Relaxed structures from a DFT study of interstitial O in amorphous InGaZnO4 (cooled at 3 K/ps)

They can include metastable forms and reference structures, such as a clean host or a free molecule. Learned potentials proposed many of the starting structures, and made any amorphous part.

A periodic cell (Ga24In24O97Zn24), relaxed in r2SCAN:
169
Lattice="12.854 0 0 0 12.854 0 0 0 12.854" pbc="T T T"
O 0.233 7.855 0.104
In 6.058 11.821 0.407
O 12.558 2.346 0.545
O 5.101 2.796 0.654
Zn 1.286 6.185 0.825
In 11.676 11.615 0.791
O 1.767 12.772 0.788
O 9.955 12.824 0.848
Ga 11.928 4.056 0.856
O 10.529 9.928 0.942
Ga 1.75 8.867 1.011
O 7.854 10.787 0.972
O 10.325 7.146 1.095
In 3.64 0.958 1.232
In 5.52 6.001 1.244
O 7.399 6.872 1.203
Ga 11.684 8.507 1.192
O 0.334 10.121 1.281
O 7.878 2.643 1.407
O 2.451 2.714 1.435
Zn 9.718 1.759 1.517
Zn 8.587 4.52 1.651
O 3.486 5.283 1.696
In 7.069 8.889 1.701
O 2.9 10.151 1.783
O 10.43 3.632 1.861
O 0.147 5.097 1.886
O 5.523 0.376 2.003
O 4.926 7.904 2.083
In 0.778 1.617 2.163
O 1.782 7.464 2.289
O 5.78 10.478 2.461
O 12.496 12.621 2.494
In 6.031 2.603 2.594
Zn 9.025 10.916 2.555
In 1.421 11.383 2.642
O 6.144 4.745 2.779
Ga 4.287 9.523 2.759
Zn 3.448 6.818 2.986
O 2.369 0.357 3.13
Zn 2.953 3.926 3.062
O 11.881 8.217 3.097
O 8.68 8.936 3.086
In 10.025 7.008 3.235
O 10.274 1.268 3.41
O 8.694 5.418 3.405
Zn 6.115 12.118 3.548
O 4.189 2.534 3.654
In 0.382 6.27 3.687
O 0.02 2.568 3.865
In 11.039 3.591 3.919
O 7.994 12.12 3.876
Ga 11.357 12.72 3.935
O 10.531 11.006 4.012
Ga 6.995 5.705 4.107
O 11.377 5.601 4.26
Ga 3.536 1.002 4.38
O 6.826 2.053 4.419
O 0.551 10.393 4.398
O 1.829 4.693 4.503
O 3.714 9.431 4.51
Ga 11.583 9.456 4.51
O 6.758 7.486 4.624
In 8.655 1.326 4.695
O 4.119 6.338 4.67
O 4.578 12.377 4.755
Zn 8.311 8.55 4.969
O 1.341 7.292 5.236
O 10.216 7.964 5.225
Zn 1.882 9.091 5.163
Zn 1.176 2.942 5.411
Zn 8.899 11.365 5.419
O 12.163 0.167 5.55
O 9.939 2.943 5.556
O 6.693 4.899 5.735
In 4.955 8.012 5.669
O 2.458 1.471 5.783
Ga 2.651 5.99 5.771
Zn 6.304 3.016 5.955
Ga 4.021 11.186 6.033
O 9.247 0.164 6.281
O 11.746 9.857 6.375
In 0.299 11.432 6.384
Zn 11.22 1.553 6.495
O 8.579 9.798 6.513
O 5.314 9.98 6.493
O 2.289 10.604 6.58
Zn 10.493 6.705 6.679
O 0.088 2.616 7.12
O 3.441 7.276 7.096
O 4.912 2.627 7.173
O 2.392 4.686 7.214
Ga 3.526 1.491 7.269
Ga 6.891 5.828 7.282
O 11.208 5.1 7.426
O 1.159 5.537 7.42
O 6.269 7.612 7.452
Ga 10.266 9.66 7.477
O 3.969 12.51 7.503
O 7.618 2.678 7.558
In 9.455 3.863 7.557
O 8.674 5.866 7.641
In 6.855 9.788 7.794
Zn 8.445 0.835 7.894
Ga 12.708 4.266 7.932
O 10.274 2 8.061
O 6.965 11.937 8.226
O 10.245 8.01 8.292
Zn 1.772 7.093 8.529
O 10.204 11.141 8.523
O 0.569 12.027 8.452
O 2.587 2.165 8.646
O 5.819 5.089 8.629
In 4.693 6.939 8.788
In 2.37 10.863 8.79
In 6.028 2.916 8.934
Ga 5.292 12.29 8.859
In 0.725 1.4 8.971
O 1.893 8.88 9.157
Zn 8.733 7.05 9.288
Zn 2.722 4.032 9.35
O 0.57 3.9 9.631
O 4.317 10.895 9.6
Zn 8.522 11.498 9.583
O 5.17 1.071 9.674
O 3.054 5.976 9.689
O 7.585 9.675 9.697
O 8.705 0.676 9.847
O 9.807 3.848 9.803
Ga 10.081 1.978 9.915
O 11.822 1.036 10.005
Zn 11.283 7.827 9.987
In 11.618 11.561 10.003
O 0.173 6.841 10.075
O 7.087 6.973 10.273
O 4.791 8.26 10.449
O 11.976 9.561 10.523
O 1.985 0.586 10.61
Ga 3.706 1.272 10.807
O 6.822 3.469 10.758
O 3.592 3.105 10.94
Ga 0.37 5.219 10.934
Zn 6.42 5.315 10.863
O 9.909 6.742 10.913
In 0.941 8.73 11.031
Ga 6.641 8.698 10.986
Ga 3.958 9.82 11.221
O 2.184 10.653 11.169
O 9.729 11.483 11.239
Ga 10.001 4.882 11.255
Zn 3.442 6.73 11.476
O 10.017 1.876 11.847
Zn 11.974 1.354 11.937
Ga 1.616 12.231 11.934
O 12.564 12.213 11.868
Ga 9.111 0.228 11.978
O 11.737 4.715 11.975
O 1.84 5.314 12.076
O 4.916 5.597 12.146
O 5.558 10.06 12.145
O 4.273 0.171 12.247
O 7.303 0.352 12.274
O 2.771 8.41 12.268
O 8.049 8.574 12.266
In 6.825 2.335 12.423
Zn 9.127 10.135 12.458
O 8.718 5.065 12.583
In 3.432 3.98 12.804
Ga 8.87 6.959 12.76

A periodic cell (Ga24In24O97Zn24), relaxed in HSE06:
169
Lattice="12.854 0 0 0 12.854 0 0 0 12.854" pbc="T T T"
O 0.209 7.886 0.109
In 6.066 11.825 0.38
O 12.569 2.333 0.549
O 5.1 2.791 0.664
Zn 1.205 6.213 0.795
In 11.685 11.632 0.795
O 1.787 12.761 0.781
O 9.97 12.833 0.817
Ga 11.927 4.031 0.859
Ga 1.742 8.867 1.02
O 10.534 9.961 0.958
O 7.833 10.78 0.984
O 10.311 7.182 1.107
In 3.646 0.956 1.225
O 7.371 6.915 1.17
Ga 11.671 8.533 1.208
In 5.522 6.006 1.252
O 0.336 10.134 1.286
O 7.87 2.64 1.391
O 2.457 2.696 1.438
Zn 9.703 1.743 1.529
Zn 8.598 4.51 1.653
O 3.524 5.254 1.715
In 7.067 8.893 1.728
O 2.883 10.131 1.819
O 10.436 3.611 1.873
O 0.138 5.085 1.879
O 5.518 0.349 1.978
O 4.907 7.888 2.088
In 0.787 1.614 2.164
O 1.767 7.442 2.275
O 5.776 10.443 2.476
O 12.502 12.624 2.495
In 6.041 2.611 2.591
Zn 9.014 10.91 2.57
In 1.419 11.385 2.64
O 6.179 4.749 2.766
Ga 4.28 9.501 2.771
Zn 3.438 6.799 2.978
O 2.358 0.351 3.128
Zn 2.979 3.907 3.069
O 11.872 8.234 3.103
O 8.674 8.941 3.097
In 10.046 7.011 3.242
O 10.264 1.242 3.414
O 8.698 5.451 3.387
Zn 6.108 12.097 3.528
O 4.21 2.502 3.637
In 0.401 6.237 3.684
O 0.016 2.56 3.859
In 11.049 3.589 3.918
O 7.986 12.119 3.885
Ga 11.367 12.718 3.938
O 10.536 11.012 4.023
Ga 7.007 5.71 4.108
O 11.393 5.592 4.225
Ga 3.537 0.983 4.369
O 6.86 2.088 4.405
O 0.554 10.396 4.403
O 1.838 4.683 4.493
O 3.718 9.396 4.518
Ga 11.584 9.465 4.51
O 6.753 7.484 4.634
In 8.66 1.321 4.695
O 4.115 6.337 4.673
O 4.565 12.354 4.739
Zn 8.315 8.539 4.975
O 1.344 7.277 5.221
O 10.213 7.947 5.229
Zn 1.883 9.084 5.152
Zn 1.176 2.933 5.409
Zn 8.906 11.375 5.423
O 9.949 2.941 5.543
O 12.161 0.152 5.558
O 6.709 4.911 5.737
In 4.954 8.001 5.673
O 2.489 1.493 5.773
Ga 2.654 5.992 5.765
Zn 6.317 3.027 5.954
Ga 4.027 11.192 6.046
O 9.237 0.176 6.281
O 11.744 9.856 6.372
In 0.298 11.421 6.381
Zn 11.226 1.564 6.489
O 8.58 9.803 6.515
O 5.308 9.972 6.498
O 2.292 10.618 6.581
Zn 10.482 6.708 6.707
O 0.093 2.612 7.13
O 3.446 7.274 7.1
O 4.933 2.631 7.181
O 2.352 4.722 7.204
Ga 3.539 1.511 7.268
Ga 6.889 5.83 7.288
O 11.203 5.082 7.415
O 1.143 5.537 7.438
O 6.261 7.608 7.453
Ga 10.267 9.658 7.477
O 3.993 12.535 7.478
O 7.627 2.692 7.569
In 9.458 3.865 7.561
O 8.669 5.857 7.657
In 6.852 9.796 7.78
Zn 8.455 0.851 7.898
Ga 12.703 4.259 7.939
O 10.279 2.015 8.059
O 6.954 11.932 8.239
O 10.249 8.015 8.297
O 0.585 12.019 8.437
Zn 1.774 7.087 8.541
O 10.215 11.131 8.528
O 2.576 2.17 8.635
O 5.817 5.094 8.632
In 4.69 6.941 8.785
In 2.354 10.841 8.781
In 6.041 2.922 8.932
Ga 5.281 12.302 8.851
In 0.739 1.367 8.959
O 1.881 8.88 9.163
Zn 8.732 7.038 9.304
Zn 2.699 4.028 9.38
O 0.562 3.917 9.638
O 4.288 10.912 9.578
Zn 8.522 11.487 9.575
O 5.153 1.085 9.66
O 3.063 5.978 9.691
O 7.57 9.667 9.671
O 8.729 0.674 9.844
O 9.81 3.85 9.814
Ga 10.099 1.982 9.907
O 11.839 1.022 9.987
Zn 11.288 7.834 9.993
In 11.605 11.559 10.015
O 0.177 6.85 10.102
O 7.08 6.966 10.283
O 4.791 8.268 10.439
O 11.992 9.572 10.516
O 1.99 0.581 10.605
Ga 3.702 1.279 10.81
O 6.785 3.459 10.772
Ga 0.368 5.223 10.942
Zn 6.389 5.314 10.869
O 9.917 6.739 10.91
O 3.552 3.102 10.972
In 0.942 8.74 11.034
Ga 6.647 8.697 10.975
Ga 3.959 9.828 11.197
O 2.19 10.652 11.169
O 9.721 11.482 11.233
Ga 10.006 4.887 11.264
Zn 3.436 6.73 11.484
O 10.041 1.874 11.825
Zn 11.981 1.35 11.929
Ga 1.618 12.229 11.928
O 12.566 12.212 11.869
Ga 9.12 0.24 11.951
O 11.739 4.713 11.987
O 1.835 5.32 12.088
O 5.554 10.084 12.116
O 4.287 0.194 12.243
O 4.905 5.599 12.167
O 8.07 8.587 12.23
O 7.314 0.359 12.266
O 2.748 8.411 12.267
In 6.798 2.321 12.426
Zn 9.125 10.152 12.481
O 8.738 5.089 12.599
In 3.425 3.983 12.826
Ga 8.867 6.979 12.764

A periodic cell (Ga24In24O97Zn24, charge -1, net moment 1 μB), relaxed in r2SCAN:
169
Lattice="12.854 0 0 0 12.854 0 0 0 12.854" pbc="T T T"
In 3.422 4.021 0.015
O 0.222 7.858 0.153
In 6.034 11.796 0.404
O 12.641 2.416 0.457
O 5.102 2.804 0.669
O 1.782 12.832 0.74
Ga 11.947 4.089 0.826
Zn 1.321 6.214 0.829
In 11.655 11.6 0.809
O 10.52 9.899 0.904
O 7.813 10.728 0.935
O 9.871 12.734 0.92
Ga 1.722 8.9 1.025
O 10.293 7.116 1.138
In 3.663 1.003 1.231
Ga 11.635 8.471 1.185
In 5.517 6.026 1.276
O 7.41 6.884 1.267
O 0.325 10.161 1.331
O 7.879 2.637 1.354
Zn 9.702 1.748 1.455
O 2.491 2.768 1.493
Zn 8.604 4.5 1.614
O 3.476 5.326 1.746
O 2.905 10.194 1.743
O 10.446 3.624 1.79
In 7.081 8.882 1.822
O 0.182 5.103 1.869
O 5.54 0.388 1.998
O 4.901 7.92 2.046
In 0.8 1.69 2.111
O 1.771 7.498 2.312
O 12.514 12.713 2.43
O 5.769 10.492 2.458
Zn 9.022 11.057 2.451
In 6.07 2.599 2.586
In 1.464 11.48 2.579
Ga 4.27 9.538 2.728
O 6.131 4.74 2.782
Zn 3.442 6.878 3.038
O 2.394 0.434 3.095
O 11.824 8.285 3.124
O 8.705 9.021 3.143
Zn 3.03 3.99 3.166
In 10.008 7.016 3.318
O 10.244 1.363 3.377
O 8.723 5.35 3.373
Zn 6.117 12.128 3.545
O 4.249 2.559 3.674
In 0.39 6.282 3.672
O 12.821 2.548 3.819
O 10.574 11.151 3.845
O 7.997 12.171 3.823
Ga 11.398 0.015 3.885
In 10.989 3.602 3.873
Ga 7.037 5.684 4.08
O 11.405 5.587 4.195
Ga 11.731 9.716 4.31
Ga 3.57 1.022 4.372
O 6.886 2.099 4.404
O 3.705 9.302 4.445
O 0.625 10.529 4.362
O 6.673 7.479 4.473
O 1.799 4.685 4.585
O 3.99 6.284 4.729
O 4.53 12.328 4.679
In 8.689 1.344 4.75
Zn 8.214 8.518 4.985
O 1.248 7.378 5.227
Zn 1.889 9.147 5.155
Zn 1.134 2.908 5.338
O 9.922 7.689 5.324
Zn 8.916 11.346 5.315
O 12.136 0.204 5.535
O 9.991 2.962 5.587
In 4.938 7.957 5.65
O 2.503 1.552 5.748
O 6.768 4.913 5.723
Zn 6.343 3.033 5.946
Ga 2.482 6.079 5.86
Ga 4.048 11.223 6.069
O 11.642 9.913 6.175
O 9.195 0.102 6.279
O 5.333 9.966 6.424
In 0.294 11.492 6.44
Zn 11.341 1.654 6.504
O 8.553 9.825 6.455
O 2.341 10.558 6.553
Zn 10.409 6.636 6.78
O 4.962 2.6 7.138
O 0.136 2.748 7.067
O 3.505 7.263 7.127
Ga 3.515 1.522 7.274
Ga 6.937 5.796 7.296
O 1.51 5.492 7.381
O 6.328 7.594 7.394
Ga 10.251 9.651 7.385
O 4.129 12.591 7.41
O 11.276 5.12 7.511
O 7.673 2.666 7.559
In 9.537 3.838 7.629
Ga 0.068 4.455 7.813
O 8.684 5.8 7.788
In 6.858 9.794 7.75
O 1.336 12.767 7.849
Zn 8.507 0.813 7.909
O 10.314 1.938 8.062
O 10.223 8.043 8.302
O 6.958 11.904 8.292
Zn 1.818 7.037 8.548
O 10.128 11.06 8.532
O 2.657 2.398 8.603
O 5.813 5.056 8.587
O 0.171 11.047 8.589
In 4.776 6.948 8.806
In 2.281 10.828 8.754
In 6.054 2.903 8.896
Ga 5.277 12.306 8.864
In 0.769 1.63 8.978
Zn 8.661 7.158 9.319
O 2.019 8.792 9.255
Zn 2.782 4.084 9.521
O 0.599 3.951 9.597
O 4.233 10.938 9.56
Zn 8.487 11.448 9.579
O 5.16 1.086 9.689
O 3.151 5.958 9.723
O 7.571 9.581 9.66
O 8.746 0.649 9.868
Ga 10.151 1.911 9.933
O 9.812 3.763 9.851
O 11.899 1.051 9.994
Zn 11.253 7.787 9.982
O 0.163 6.831 10.061
In 11.534 11.408 10.06
O 6.962 6.961 10.227
O 4.745 8.284 10.455
O 1.982 0.66 10.609
O 6.795 3.451 10.749
O 11.861 9.446 10.761
Ga 3.721 1.269 10.85
Ga 0.352 5.223 10.931
Zn 6.416 5.29 10.898
O 9.851 6.731 10.901
In 0.913 8.715 11.032
Ga 6.58 8.704 10.991
O 3.583 3.087 11.05
Ga 9.967 4.886 11.235
Ga 3.9 9.853 11.174
O 2.136 10.673 11.175
O 9.671 11.428 11.251
Zn 3.472 6.784 11.489
Zn 12.042 1.345 11.914
O 10.067 1.78 11.901
O 12.524 12.198 11.874
Ga 1.577 12.267 11.893
Ga 9.094 0.18 11.99
O 11.707 4.76 11.961
O 1.831 5.329 12.07
O 5.518 10.096 12.079
O 4.917 5.614 12.184
O 8.008 8.518 12.226
O 4.309 0.175 12.267
O 7.289 0.324 12.266
O 2.736 8.425 12.287
In 6.78 2.296 12.4
Zn 9.101 10.053 12.447
O 8.664 5.069 12.558
Ga 8.841 6.948 12.795

A periodic cell (Ga24In24O97Zn24, charge -1, net moment 1 μB), relaxed in HSE06:
169
Lattice="12.854 0 0 0 12.854 0 0 0 12.854" pbc="T T T"
In 3.421 4.024 0.036
O 0.198 7.874 0.172
In 6.04 11.785 0.387
O 12.644 2.403 0.476
O 5.1 2.792 0.675
O 1.799 12.822 0.729
Ga 11.948 4.071 0.832
Zn 1.27 6.229 0.815
In 11.663 11.608 0.8
O 10.525 9.923 0.913
O 9.859 12.706 0.92
Ga 1.706 8.893 1.041
O 7.773 10.676 0.953
In 3.671 0.997 1.219
O 7.358 6.978 1.217
O 10.27 7.144 1.151
Ga 11.614 8.484 1.201
O 7.869 2.632 1.326
In 5.505 6.056 1.285
O 0.325 10.176 1.331
Zn 9.69 1.734 1.444
O 2.502 2.75 1.494
Zn 8.613 4.487 1.602
O 10.448 3.613 1.795
O 3.497 5.307 1.765
O 2.883 10.176 1.778
O 0.183 5.085 1.867
O 5.535 0.359 1.971
In 7.067 8.89 1.957
In 0.815 1.688 2.113
O 4.865 7.911 2.084
O 1.751 7.479 2.315
Zn 9.022 11.104 2.425
O 12.519 12.721 2.418
O 5.75 10.467 2.512
In 6.079 2.613 2.575
In 1.458 11.485 2.569
O 6.155 4.754 2.751
Ga 4.245 9.528 2.759
O 2.394 0.426 3.085
Zn 3.422 6.86 3.051
O 11.805 8.309 3.131
Zn 3.054 3.975 3.175
O 8.725 9.043 3.189
O 8.712 5.399 3.328
In 10.031 7.016 3.337
O 10.242 1.361 3.371
Zn 6.109 12.126 3.537
O 4.27 2.533 3.66
In 0.411 6.239 3.678
O 12.826 2.536 3.816
O 10.58 11.178 3.842
O 7.991 12.186 3.814
Ga 11.412 0.032 3.878
In 11.003 3.586 3.868
Ga 7.041 5.7 4.063
O 11.419 5.568 4.162
Ga 11.73 9.748 4.295
Ga 3.569 1.01 4.361
O 6.93 2.147 4.378
O 6.658 7.496 4.448
O 0.622 10.544 4.36
O 3.692 9.286 4.472
O 1.808 4.678 4.584
In 8.698 1.343 4.744
O 3.983 6.283 4.749
O 4.52 12.32 4.681
Zn 8.218 8.496 5.011
O 1.25 7.365 5.215
Zn 1.87 9.147 5.154
Zn 1.138 2.902 5.342
O 9.897 7.631 5.341
Zn 8.932 11.351 5.292
O 12.128 0.202 5.537
O 10.005 2.96 5.577
O 2.53 1.57 5.739
O 6.788 4.931 5.704
In 4.931 7.95 5.661
Zn 6.365 3.048 5.937
Ga 2.482 6.083 5.873
Ga 4.036 11.225 6.076
O 11.627 9.92 6.162
O 9.168 0.106 6.27
O 5.311 9.962 6.436
In 0.276 11.494 6.441
Zn 11.351 1.671 6.506
O 8.554 9.835 6.45
O 2.323 10.571 6.558
Zn 10.397 6.625 6.823
O 4.992 2.593 7.132
O 0.147 2.751 7.077
O 3.519 7.253 7.148
Ga 3.535 1.542 7.265
Ga 6.943 5.792 7.286
O 1.503 5.499 7.38
O 6.331 7.587 7.372
Ga 10.246 9.647 7.381
O 4.131 12.607 7.395
O 11.279 5.097 7.523
O 7.685 2.677 7.567
In 9.544 3.831 7.648
In 6.853 9.816 7.724
Ga 0.076 4.453 7.824
O 8.679 5.78 7.803
O 1.317 12.77 7.841
Zn 8.52 0.822 7.913
O 10.313 1.94 8.064
O 10.225 8.048 8.302
O 6.944 11.906 8.303
O 10.137 11.045 8.54
O 2.667 2.401 8.596
O 5.812 5.043 8.556
Zn 1.849 7.03 8.563
O 0.171 11.086 8.585
In 2.261 10.806 8.746
In 4.808 6.938 8.813
In 6.069 2.91 8.889
Ga 5.262 12.318 8.854
In 0.791 1.632 8.98
Zn 8.65 7.145 9.337
O 2.003 8.796 9.263
Zn 2.781 4.083 9.547
O 4.203 10.959 9.539
O 0.615 3.963 9.601
O 7.542 9.574 9.618
Zn 8.488 11.43 9.574
O 5.149 1.1 9.674
O 3.18 5.959 9.728
O 8.775 0.637 9.874
Ga 10.17 1.909 9.939
O 9.8 3.749 9.875
O 11.928 1.111 9.999
Zn 11.266 7.771 9.976
O 0.179 6.826 10.084
In 11.532 11.359 10.067
O 6.916 6.944 10.198
O 4.737 8.294 10.45
O 1.989 0.654 10.606
Ga 3.72 1.277 10.846
O 6.757 3.434 10.764
O 11.881 9.427 10.76
Ga 0.356 5.217 10.943
Zn 6.411 5.28 10.933
O 9.868 6.707 10.867
In 0.921 8.705 11.043
Ga 6.581 8.705 10.97
O 3.555 3.084 11.081
Ga 3.902 9.869 11.146
Ga 9.97 4.889 11.243
O 2.142 10.667 11.184
O 9.67 11.412 11.25
Zn 3.478 6.789 11.493
Zn 12.055 1.35 11.913
O 10.08 1.756 11.914
O 12.521 12.193 11.86
Ga 1.577 12.262 11.884
Ga 9.101 0.17 11.967
O 11.71 4.745 11.969
O 5.515 10.117 12.049
O 1.831 5.324 12.084
O 8.076 8.506 12.094
O 4.912 5.616 12.21
O 4.329 0.199 12.258
O 7.299 0.31 12.266
O 2.708 8.413 12.299
In 6.749 2.262 12.397
Zn 9.091 10.051 12.474
O 8.663 5.106 12.562
Ga 8.828 6.978 12.807

A periodic cell (Ga24In24O97Zn24, charge -2), relaxed in r2SCAN:
169
Lattice="12.854 0 0 0 12.854 0 0 0 12.854" pbc="T T T"
In 3.418 4.036 0.039
O 0.219 7.881 0.172
O 12.661 2.437 0.445
In 6.027 11.78 0.397
O 1.766 0.003 0.745
O 5.1 2.796 0.66
Ga 11.942 4.098 0.815
Zn 1.298 6.241 0.822
In 11.659 11.624 0.813
O 10.515 9.925 0.931
O 7.804 10.707 0.939
O 9.854 12.721 0.917
Ga 1.724 8.922 1.024
O 10.292 7.137 1.142
In 3.665 1.018 1.241
Ga 11.632 8.496 1.198
O 7.88 2.622 1.296
In 5.527 6.037 1.287
O 7.422 6.897 1.279
O 0.33 10.189 1.339
Zn 9.697 1.739 1.441
O 2.495 2.789 1.516
Zn 8.588 4.488 1.596
O 2.909 10.213 1.743
O 10.439 3.618 1.769
O 3.505 5.331 1.774
O 0.171 5.117 1.859
In 7.088 8.883 1.866
O 5.554 0.383 1.988
O 4.908 7.927 2.05
In 0.799 1.72 2.119
O 1.778 7.509 2.304
Zn 9.036 11.102 2.426
O 12.514 12.745 2.439
O 5.767 10.491 2.463
In 6.104 2.579 2.555
In 1.475 11.51 2.587
O 6.192 4.722 2.745
Ga 4.265 9.544 2.733
O 2.413 0.465 3.079
Zn 3.441 6.896 3.053
O 11.823 8.323 3.139
Zn 3.067 4.001 3.198
O 8.718 9.026 3.17
In 10.016 7.031 3.331
O 10.222 1.375 3.386
O 8.763 5.321 3.368
Zn 6.121 12.129 3.545
O 4.294 2.563 3.651
In 0.4 6.297 3.667
O 12.782 2.562 3.818
O 10.586 11.191 3.837
O 7.999 12.176 3.811
Ga 11.411 0.057 3.905
In 10.948 3.628 3.861
Ga 7.074 5.638 4.082
O 11.42 5.6 4.184
Ga 11.778 9.784 4.304
Ga 3.601 1.035 4.366
O 6.902 2.12 4.39
O 3.7 9.249 4.434
O 0.659 10.587 4.367
O 6.687 7.434 4.458
O 1.792 4.709 4.573
O 4.497 12.29 4.628
O 3.991 6.254 4.731
In 8.685 1.353 4.79
Zn 8.205 8.5 5
O 1.263 7.402 5.211
Zn 1.881 9.183 5.186
Zn 1.122 2.94 5.318
O 9.877 7.622 5.348
Zn 8.93 11.336 5.291
O 12.124 0.231 5.572
O 9.985 2.98 5.595
In 4.95 7.926 5.64
O 2.517 1.639 5.67
O 6.763 4.851 5.712
Zn 6.212 2.977 5.93
Ga 2.473 6.095 5.866
Ga 4.085 11.195 6.066
O 11.664 9.948 6.154
O 9.124 0.078 6.302
O 8.578 9.818 6.441
O 5.397 9.939 6.355
Zn 11.365 1.725 6.512
In 0.352 11.599 6.548
O 2.375 10.556 6.56
Zn 10.387 6.615 6.819
O 4.872 2.438 7.114
O 0.153 2.777 7.064
O 3.512 7.261 7.129
Ga 3.325 1.347 7.299
Ga 6.923 5.749 7.281
O 4.302 12.555 7.343
O 1.473 5.548 7.38
O 6.332 7.559 7.377
Ga 10.293 9.653 7.362
O 11.252 5.096 7.538
O 7.631 2.645 7.561
In 9.488 3.832 7.65
In 6.883 9.764 7.728
O 1.674 0.072 7.762
Ga 0.064 4.472 7.834
O 8.654 5.799 7.819
Zn 8.5 0.817 7.94
O 10.292 1.936 8.055
O 10.241 8.048 8.295
O 6.972 11.822 8.394
O 5.756 5.015 8.529
O 10.118 11.039 8.53
O 2.693 2.437 8.638
Zn 1.834 7.081 8.553
O 0.128 10.978 8.57
In 5.952 2.865 8.843
In 4.79 6.926 8.809
In 2.212 10.91 8.775
Ga 5.281 12.282 8.888
In 0.82 1.596 8.952
Zn 8.609 7.249 9.322
O 2.063 8.821 9.295
Zn 2.783 4.099 9.545
O 0.601 3.979 9.605
O 7.632 9.422 9.613
O 4.179 10.959 9.57
Zn 8.509 11.392 9.589
O 5.164 1.05 9.735
O 3.148 5.969 9.732
O 8.784 0.64 9.889
Ga 10.184 1.913 9.932
O 9.797 3.755 9.862
O 11.941 1.111 9.979
Zn 11.24 7.788 9.986
In 11.557 11.333 10.037
O 0.158 6.851 10.067
O 6.909 6.908 10.231
O 4.739 8.284 10.442
O 1.982 0.647 10.626
O 6.743 3.408 10.704
Ga 3.711 1.268 10.865
Ga 0.351 5.24 10.933
Zn 6.414 5.239 10.918
O 9.821 6.742 10.887
O 11.821 9.413 10.854
In 0.903 8.727 11.032
Ga 6.565 8.675 10.987
O 3.564 3.083 11.088
Ga 3.877 9.848 11.143
Ga 9.954 4.904 11.22
O 2.111 10.668 11.224
O 9.668 11.4 11.244
Zn 3.476 6.79 11.494
Zn 12.076 1.362 11.896
O 10.097 1.764 11.907
O 12.505 12.205 11.86
Ga 1.558 12.267 11.912
Ga 9.102 0.175 11.951
O 11.694 4.786 11.957
O 5.517 10.101 12.037
O 1.827 5.341 12.081
O 4.914 5.614 12.2
O 8.005 8.511 12.205
O 4.31 0.176 12.288
O 7.295 0.293 12.254
O 2.737 8.423 12.295
In 6.742 2.252 12.355
O 8.648 5.08 12.547
Zn 9.104 10.04 12.46
Ga 8.841 6.956 12.797
